Relaxed crystal structures

AgF (Pm-3m), relaxed in r2SCAN+rVV10:
{"group": "Pm-3m", "cell": {"a": 2.955}, "sites": [["Ag", "1a", 0, 0, 0], ["F", "1b", 0.5, 0.5, 0.5]]}

AgBr (P4/nmm), relaxed in r2SCAN+rVV10:
{"group": "P4/nmm", "origin": 2, "cell": {"a": 4.882, "c": 4.007}, "sites": [["Ag", "2a", 0.75, 0.25, 0], ["Br", "2c", 0.25, 0.25, 0.3232]]}

AgCl (P4/nmm), relaxed in r2SCAN+rVV10:
{"group": "P4/nmm", "origin": 2, "cell": {"a": 4.753, "c": 3.605}, "sites": [["Ag", "2a", 0.75, 0.25, 0], ["Cl", "2c", 0.25, 0.25, 0.3358]]}

AuBr (P4/nmm), relaxed in r2SCAN:
{"group": "P4/nmm", "origin": 2, "cell": {"a": 3.988, "c": 6.735}, "sites": [["Au", "2a", 0.75, 0.25, 0], ["Br", "2c", 0.25, 0.25, 0.3005]]}
